Relaxed crystal structures

BaFe2Al9 (P6/mmm), relaxed in r2SCAN:
{"group": "P6/mmm", "cell": {"a": 7.98, "c": 3.935}, "sites": [["Ba", "1a", 0, 0, 0], ["Fe", "2c", "1/3", "2/3", 0], ["Al", "3f", 0.5, 0, 0], ["Al", "6m", 0.2168, 0.4336, 0.5]]}

Fe2CoBe7Al2 (R-3m), relaxed in r2SCAN:
{"group": "R-3m", "cell": {"a": 4.277, "c": 21.454}, "sites": [["Co", "3a", 0, 0, 0], ["Be", "3b", 0, 0, 0.5], ["Fe", "6c", 0, 0, 0.1849], ["Al", "6c", 0, 0, 0.3083], ["Be", "18h", 0.5047, 0.4953, 0.2451]]}

Mn2CuBe7Al2 (R-3m), relaxed in r2SCAN:
{"group": "R-3m", "cell": {"a": 4.344, "c": 21.85}, "sites": [["Cu", "3a", 0, 0, 0], ["Be", "3b", 0, 0, 0.5], ["Mn", "6c", 0, 0, 0.1872], ["Al", "6c", 0, 0, 0.3067], ["Be", "18h", 0.5023, 0.4977, 0.2444]]}

Mn2CuBe7Al2 (R-3m), relaxed in PBEsol:
{"group": "R-3m", "cell": {"a": 4.232, "c": 21.927}, "sites": [["Cu", "3a", 0, 0, 0], ["Be", "3b", 0, 0, 0.5], ["Mn", "6c", 0, 0, 0.1859], ["Al", "6c", 0, 0, 0.3019], ["Be", "18h", 0.5046, 0.4954, 0.2408]]}

Li4BaAl2P4 (Immm), relaxed in r2SCAN:
{"group": "Immm", "cell": {"a": 4.035, "b": 3.993, "c": 25.104}, "sites": [["Ba", "2a", 0, 0, 0], ["P", "4i", 0, 0, 0.4235], ["P", "4i", 0, 0, 0.1872], ["Al", "4j", 0.5, 0, 0.1326], ["Li", "4j", 0.5, 0, 0.3684], ["Li", "4j", 0.5, 0, 0.2538]]}

Li2BaFeAlAs3 (Pmmn), relaxed in r2SCAN:
{"group": "Pmmn", "origin": 1, "cell": {"a": 4.119, "b": 4.098, "c": 19.437}, "sites": [["Fe", "2a", 0, 0, -0.0002], ["As", "2b", 0, 0.5, 0.069], ["Ba", "2b", 0, 0.5, 0.8333], ["As", "2b", 0, 0.5, 0.2658], ["Al", "2a", 0, 0, 0.3424], ["Li", "2a", 0, 0, 0.6582], ["As", "2b", 0, 0.5, 0.5829], ["Li", "2a", 0, 0, 0.5048]]}

Li2BaFeAlAs2P (Pmmn), relaxed in r2SCAN:
{"group": "Pmmn", "origin": 1, "cell": {"a": 4.074, "b": 4.057, "c": 19.129}, "sites": [["Fe", "2a", 0, 0, 0], ["P", "2b", 0, 0.5, 0.0604], ["Ba", "2b", 0, 0.5, 0.84], ["As", "2b", 0, 0.5, 0.2607], ["Al", "2a", 0, 0, 0.339], ["Li", "2a", 0, 0, 0.6615], ["As", "2b", 0, 0.5, 0.5846], ["Li", "2a", 0, 0, 0.5045]]}

Li4Ba2Fe2Al2As5P (Pmm2), relaxed in r2SCAN:
{"group": "Pmm2", "cell": {"a": 4.097, "b": 4.077, "c": 19.29}, "sites": [["Fe", "1a", 0, 0, 0], ["Fe", "1d", 0.5, 0.5, 0.0003], ["As", "1b", 0, 0.5, 0.07], ["Ba", "1c", 0.5, 0, 0.1682], ["As", "1b", 0, 0.5, 0.2683], ["Al", "1a", 0, 0, 0.3457], ["Li", "1d", 0.5, 0.5, 0.3451], ["As", "1c", 0.5, 0, 0.4212], ["Li", "1a", 0, 0, 0.5096], ["Li", "1d", 0.5, 0.5, 0.5003], ["As", "1b", 0, 0.5, 0.5887], ["Al", "1d", 0.5, 0.5, 0.6642], ["Li", "1a", 0, 0, 0.6648], ["As", "1c", 0.5, 0, 0.7416], ["Ba", "1b", 0, 0.5, 0.8412], ["P", "1c", 0.5, 0, 0.9403]]}

Li8Ba4Fe4Al4As11P (Cmm2), relaxed in r2SCAN:
{"group": "Cmm2", "cell": {"a": 8.22, "b": 8.178, "c": 19.358}, "sites": [["Fe", "4d", 0.2444, 0, 0], ["Fe", "4e", 0, 0.2444, 0.0004], ["As", "4c", 0.25, 0.25, 0.0696], ["Ba", "2a", 0, 0, 0.1681], ["Ba", "2b", 0, 0.5, 0.1668], ["As", "4c", 0.25, 0.25, 0.2671], ["Al", "4d", 0.2501, 0, 0.3442], ["Li", "4e", 0, 0.25, 0.3435], ["As", "2a", 0, 0, 0.4192], ["As", "2b", 0, 0.5, 0.4192], ["Li", "4d", 0.25, 0, 0.5073], ["Li", "4e", 0, 0.25, 0.4978], ["As", "4c", 0.25, 0.25, 0.5859], ["Al", "4e", 0, 0.2502, 0.661], ["Li", "4d", 0.2499, 0, 0.6617], ["As", "2a", 0, 0, 0.7383], ["As", "2b", 0, 0.5, 0.7378], ["Ba", "4c", 0.25, 0.25, 0.8373], ["P", "2a", 0, 0, 0.9378], ["As", "2b", 0, 0.5, 0.9338]]}

Li8Sr4Fe4Al4As11P (Cmm2), relaxed in r2SCAN:
{"group": "Cmm2", "cell": {"a": 8.13, "b": 8.072, "c": 18.903}, "sites": [["Fe", "4d", 0.2448, 0, -0.0006], ["Fe", "4e", 0, 0.2448, 0], ["As", "4c", 0.25, 0.25, 0.0716], ["Sr", "2a", 0, 0, 0.1637], ["Sr", "2b", 0, 0.5, 0.1624], ["As", "4c", 0.25, 0.25, 0.2591], ["Al", "4d", 0.2501, 0, 0.3395], ["Li", "4e", 0, 0.25, 0.3385], ["As", "2a", 0, 0, 0.4167], ["As", "2b", 0, 0.5, 0.4167], ["Li", "4d", 0.2501, 0, 0.5069], ["Li", "4e", 0, 0.25, 0.4979], ["As", "4c", 0.25, 0.25, 0.5882], ["Al", "4e", 0, 0.2501, 0.6654], ["Li", "4d", 0.2498, 0, 0.6664], ["As", "2a", 0, 0, 0.7462], ["As", "2b", 0, 0.5, 0.7452], ["Sr", "4c", 0.25, 0.25, 0.8412], ["P", "2a", 0, 0, 0.9356], ["As", "2b", 0, 0.5, 0.9309]]}

Li6Ba3Fe3Al3As8P (Pmmn), relaxed in r2SCAN:
{"group": "Pmmn", "origin": 1, "cell": {"a": 12.318, "b": 4.085, "c": 19.334}, "sites": [["Fe", "2a", 0, 0, 0.003], ["Fe", "4f", 0.3378, 0, -0.0018], ["P", "2b", 0, 0.5, 0.0639], ["As", "4f", 0.1667, 0, 0.9326], ["Ba", "2b", 0, 0.5, 0.8345], ["Ba", "4f", 0.1649, 0, 0.164], ["As", "2b", 0, 0.5, 0.264], ["As", "4f", 0.1671, 0, 0.7358], ["Al", "2a", 0, 0, 0.3413], ["Al", "4f", 0.3331, 0, 0.3414], ["Li", "2a", 0, 0, 0.6594], ["Li", "4f", 0.3334, 0, 0.6593], ["As", "2b", 0, 0.5, 0.5836], ["As", "4f", 0.1664, 0, 0.4166], ["Li", "2a", 0, 0, 0.5049], ["Li", "4f", 0.3335, 0, 0.5046]]}

NaLi5Ba3Fe3Al3As8P (Pmmn), relaxed in r2SCAN:
{"group": "Pmmn", "origin": 1, "cell": {"a": 12.387, "b": 4.108, "c": 19.569}, "sites": [["Fe", "2a", 0, 0, 0.0035], ["Fe", "4f", 0.3382, 0, -0.0021], ["P", "2b", 0, 0.5, 0.0634], ["As", "4f", 0.1667, 0, 0.9345], ["Ba", "2b", 0, 0.5, 0.838], ["Ba", "4f", 0.1647, 0, 0.1614], ["As", "2b", 0, 0.5, 0.2631], ["As", "4f", 0.1688, 0, 0.7417], ["Al", "2a", 0, 0, 0.3389], ["Al", "4f", 0.3342, 0, 0.3345], ["Li", "2a", 0, 0, 0.6678], ["Li", "4f", 0.3316, 0, 0.663], ["As", "2b", 0, 0.5, 0.5947], ["As", "4f", 0.1719, 0, 0.4116], ["Na", "2a", 0, 0, 0.5037], ["Li", "4f", 0.3267, 0, 0.5069]]}

NaLi5Ba3Fe3Al3As8P (Pmmn), relaxed in PBEsol:
{"group": "Pmmn", "origin": 1, "cell": {"a": 12.143, "b": 4.037, "c": 19.003}, "sites": [["Fe", "2a", 0, 0, 0.0024], ["Fe", "4f", 0.337, 0, -0.0012], ["P", "2b", 0, 0.5, 0.0515], ["As", "4f", 0.1671, 0, 0.9418], ["Ba", "2b", 0, 0.5, 0.8454], ["Ba", "4f", 0.1627, 0, 0.1532], ["As", "2b", 0, 0.5, 0.254], ["As", "4f", 0.1691, 0, 0.7516], ["Al", "2a", 0, 0, 0.3336], ["Al", "4f", 0.334, 0, 0.3281], ["Li", "2a", 0, 0, 0.6737], ["Li", "4f", 0.3316, 0, 0.6684], ["As", "2b", 0, 0.5, 0.5976], ["As", "4f", 0.1725, 0, 0.409], ["Na", "2a", 0, 0, 0.5037], ["Li", "4f", 0.3269, 0, 0.5066]]}

Li12Ba6Fe6InAl5As16P2 (Pmm2), relaxed in r2SCAN:
{"group": "Pmm2", "cell": {"a": 12.379, "b": 4.103, "c": 19.37}, "sites": [["Fe", "1a", 0, 0, 0.003], ["Fe", "1d", 0.5, 0.5, 0.9975], ["Fe", "2e", 0.3381, 0, 0.9987], ["Fe", "2f", 0.1623, 0.5, 0.0021], ["P", "1b", 0, 0.5, 0.0631], ["P", "1c", 0.5, 0, 0.9372], ["As", "2e", 0.1671, 0, 0.9335], ["As", "2f", 0.3335, 0.5, 0.0673], ["Ba", "1b", 0, 0.5, 0.8359], ["Ba", "1c", 0.5, 0, 0.1659], ["Ba", "2e", 0.1671, 0, 0.1629], ["Ba", "2f", 0.3348, 0.5, 0.8374], ["As", "1b", 0, 0.5, 0.2556], ["As", "1c", 0.5, 0, 0.7389], ["As", "2e", 0.1665, 0, 0.737], ["As", "2f", 0.3337, 0.5, 0.2652], ["In", "1a", 0, 0, 0.3422], ["Al", "1d", 0.5, 0.5, 0.6618], ["Al", "2e", 0.3352, 0, 0.3425], ["Al", "2f", 0.1667, 0.5, 0.6602], ["Li", "1a", 0, 0, 0.6605], ["Li", "1d", 0.5, 0.5, 0.342], ["Li", "2e", 0.3338, 0, 0.6621], ["Li", "2f", 0.1689, 0.5, 0.3418], ["As", "1b", 0, 0.5, 0.5848], ["As", "1c", 0.5, 0, 0.4177], ["As", "2e", 0.176, 0, 0.4214], ["As", "2f", 0.335, 0.5, 0.5866], ["Li", "1a", 0, 0, 0.5062], ["Li", "1d", 0.5, 0.5, 0.4962], ["Li", "2e", 0.3382, 0, 0.5087], ["Li", "2f", 0.17, 0.5, 0.4984]]}
